Relaxed structures: Fm-3m CsH(100) on P43212 Y2Ge2O7(001)

5 cells of CsH(100) on 2 of Y2Ge2O7(001), with [031] along [110]; the film is strained by −3.7% and −3.7% in the plane and −0.3% along its normal. The learned potential PET-MAD placed the film on the substrate, for up to three pairs of terminations. DFT then relaxed up to 6 Å on each side of the interface, with the rest of the substrate held and the rest of the film rigid, and the same atoms of each slab alone.

The interface (30 Cs, 24 Ge, 30 H, 84 O and 24 Y atoms), relaxed in r2SCAN+rVV10:
192
Lattice="6.7994 6.7994 0 -6.7994 6.7994 0 0 0 51.84" pbc="T T F"
O -1.874 4.329 6.541
O -1.874 11.129 6.541
O -3.283 8.401 6.98
O 3.517 8.401 6.98
Y -2.643 6.213 7.245
Y 4.157 6.213 7.245
Ge -2.835 3.221 7.513
Ge -2.835 10.021 7.513
O -3.962 4.617 8.03
O 2.838 4.617 8.03
O -1.921 2.674 8.99
O -1.921 9.473 8.99
O -2.078 6.166 9.322
O 4.721 6.166 9.322
O 0.413 4.547 10.007
O 0.413 11.346 10.007
O -6.232 7.126 10.097
O 0.568 7.126 10.097
Y -4.297 5.666 10.21
Y 2.503 5.666 10.21
Ge -0.658 5.892 10.317
Ge -0.658 12.692 10.317
Ge -2.7 9.151 10.541
Ge 4.099 9.151 10.541
Y 0.832 2.493 10.586
Y 0.832 9.292 10.586
O 2.88 3.585 10.697
O 2.88 10.385 10.697
O -3.842 7.854 10.985
O 2.958 7.854 10.985
O -1.232 2.26 11.471
O -1.232 9.059 11.471
O -1.407 5.604 11.903
O 5.393 5.604 11.903
O -4.415 5.554 12.494
O 2.385 5.554 12.494
O 1.097 2.971 12.82
O 1.097 9.771 12.82
Ge 2.36 4.078 13.419
Y -4.401 7.645 13.358
Y 2.398 7.645 13.358
Ge 2.36 10.877 13.419
O 0.214 0.526 13.503
O 0.214 7.326 13.503
O -3.186 9.673 13.472
O 3.614 9.673 13.472
Y -1.001 2.555 13.617
Ge -1.04 6.121 13.556
Ge 5.76 6.121 13.556
Y -1.001 9.354 13.617
O -2.302 7.228 14.155
O 4.497 7.228 14.155
O -0.973 4.652 14.484
O -0.973 11.451 14.484
O -4.743 4.743 15.035
O 2.056 4.743 15.035
O -4.652 7.772 15.586
O 2.148 7.772 15.586
O -0.428 2.303 15.915
O -0.428 9.102 15.915
Ge 0.678 1.04 16.514
Y -2.554 7.801 16.453
Ge 0.678 7.839 16.514
Y 4.245 7.801 16.453
O -2.873 3.186 16.598
O -0.526 6.585 16.567
O 6.273 6.585 16.567
O -2.873 9.985 16.598
Ge -4.078 4.439 16.651
Y -0.845 4.401 16.711
Ge 2.722 4.439 16.651
Y -0.845 11.201 16.711
O -2.971 5.702 17.249
O 3.828 5.702 17.249
O 1.252 4.372 17.579
O 1.252 11.172 17.579
O 1.344 1.344 18.13
O 1.344 8.143 18.13
O -2.427 8.052 18.681
O 4.372 8.052 18.681
O -1.097 3.828 19.01
O -1.097 10.628 19.01
Y -2.398 5.954 19.548
Y 4.401 5.954 19.548
Ge -2.36 2.722 19.609
Ge -2.36 9.521 19.609
O -3.614 3.926 19.662
O 3.186 3.926 19.662
O -0.214 6.273 19.693
Ge -5.76 7.478 19.745
Ge 1.04 7.478 19.745
O -0.214 13.073 19.693
Y 1.001 4.245 19.806
Y 1.001 11.044 19.806
O -4.497 6.349 20.33
O 2.303 6.345 20.316
O 1.01 2.139 20.695
O 1.016 8.937 20.689
O -2.026 2.176 21.265
O -2.045 8.978 21.265
O -2.189 5.615 21.682
O 4.613 5.608 21.69
O 0.421 4.425 22.173
O 0.444 11.199 22.157
Y 2.539 5.845 22.535
O -6.316 6.934 22.475
O 0.511 6.951 22.469
Ge -0.719 5.72 22.602
Y -4.244 5.846 22.572
Ge -0.708 12.472 22.597
Ge 4.066 9.242 22.881
Ge -2.782 9.254 22.857
Y 0.828 2.226 22.997
Y 0.904 9.03 22.978
O 2.801 3.697 23.118
O 2.822 10.471 23.063
O -3.848 7.905 23.187
O 2.998 7.876 23.188
O -1.35 9.497 23.841
O -1.317 2.67 23.876
O -1.516 6.086 24.136
O 5.368 5.824 24.201
O 0.577 1.085 25.144
O 0.589 7.986 25.159
Ge 6.306 6.512 25.58
Ge -0.559 6.622 25.562
Y -0.847 9.689 25.934
Y -0.915 2.768 26.143
O -0.039 5.035 26.116
O 0.085 11.761 26.232
O 5.221 7.426 26.601
O -1.505 7.616 26.649
Cs 2.701 5.879 26.812
H -2.735 3.4 27.006
Cs -4.245 7.667 27.376
H -2.308 10.265 27.367
H 0.145 2.653 28.063
Cs 1.847 9.619 28.824
Cs -1.362 5.359 28.946
Cs 5.915 6.136 29.158
H -4.781 5.676 29.446
H 1.655 6.72 29.527
Cs 0.856 2.325 31.685
H -1.958 3.691 31.763
H 0.764 9.292 32.092
H 6.106 6.468 32.198
Cs 3.326 7.664 32.205
H -3.177 7.8 32.321
Cs -4.624 5.195 32.36
Cs -0.389 6.483 32.372
Cs -2.01 10.483 32.387
H 2.1 4.888 32.552
H 0.748 2.34 35.429
Cs -1.971 3.7 35.429
H -4.691 5.059 35.429
Cs 2.108 5.059 35.429
H -0.612 6.419 35.429
Cs 6.188 6.419 35.429
Cs -3.331 7.779 35.429
H 3.468 7.779 35.429
Cs 0.748 9.139 35.429
H -1.971 10.499 35.429
Cs 0.748 2.34 38.578
H -1.971 3.7 38.578
Cs -4.691 5.059 38.578
H 2.108 5.059 38.578
Cs -0.612 6.419 38.578
H 6.188 6.419 38.578
H -3.331 7.779 38.578
Cs 3.468 7.779 38.578
H 0.748 9.139 38.578
Cs -1.971 10.499 38.578
Cs -1.968 3.702 41.747
Cs 2.111 5.062 41.747
Cs 6.191 6.422 41.747
Cs -3.328 7.782 41.747
Cs 0.751 9.142 41.747
H 0.755 2.342 41.806
H -4.685 5.062 41.806
H -0.605 6.422 41.806
H 3.475 7.782 41.806
H -1.965 10.501 41.806
H -1.986 3.678 44.821
H 2.093 5.037 44.821
H 6.173 6.397 44.821
H -3.346 7.757 44.821
H 0.733 9.117 44.821
Cs 0.737 2.327 44.944
Cs -4.703 5.047 44.944
Cs -0.623 6.407 44.944
Cs 3.457 7.766 44.944
Cs -1.983 10.486 44.944

The strained slab of Fm-3m CsH(100) alone (30 Cs and 30 H atoms), relaxed in r2SCAN+rVV10:
60
Lattice="6.7994 6.7994 0 -6.7994 6.7994 0 0 0 30.24" pbc="T T F"
Cs -2.376 3.533 7.214
Cs 1.704 4.889 7.194
Cs 5.789 6.234 7.192
Cs -3.748 7.604 7.171
Cs 0.35 8.965 7.183
H 0.324 2.172 7.323
H -1.031 6.261 7.314
H 3.078 7.605 7.315
H -2.392 10.316 7.292
H 1.69 11.666 7.322
H -2.388 3.528 10.348
H 1.709 4.875 10.32
H 5.784 6.23 10.333
H -3.746 7.606 10.305
H 0.347 8.943 10.334
Cs 0.337 2.168 10.385
Cs -1.009 6.232 10.386
Cs 3.074 7.601 10.387
Cs -2.362 10.314 10.375
Cs 1.711 11.681 10.383
H 0.353 2.17 13.554
Cs -2.367 3.53 13.554
Cs 1.713 4.89 13.554
H -1.007 6.25 13.554
Cs 5.792 6.25 13.554
Cs -3.727 7.609 13.554
H 3.073 7.609 13.554
Cs 0.353 8.969 13.554
H -2.367 10.329 13.554
H 1.713 11.689 13.554
Cs 0.353 2.17 16.702
H -2.367 3.53 16.702
H 1.713 4.89 16.702
Cs -1.007 6.25 16.702
H 5.792 6.25 16.702
H -3.727 7.609 16.702
Cs 3.073 7.609 16.702
H 0.353 8.969 16.702
Cs -2.367 10.329 16.702
Cs 1.713 11.689 16.702
H 0.359 2.172 19.93
Cs -2.364 3.532 19.871
Cs 1.716 4.892 19.871
H -1.001 6.252 19.93
Cs 5.795 6.252 19.871
Cs -3.724 7.612 19.871
H 3.079 7.612 19.93
Cs 0.356 8.972 19.871
H -2.361 10.331 19.93
H 1.719 11.691 19.93
H -2.382 3.508 22.945
H 1.698 4.868 22.945
H 5.777 6.228 22.945
H -3.742 7.587 22.945
H 0.338 8.947 22.945
Cs 0.341 2.157 23.069
Cs -1.019 6.237 23.069
Cs 3.061 7.597 23.069
Cs -2.379 10.316 23.069
Cs 1.701 11.676 23.069
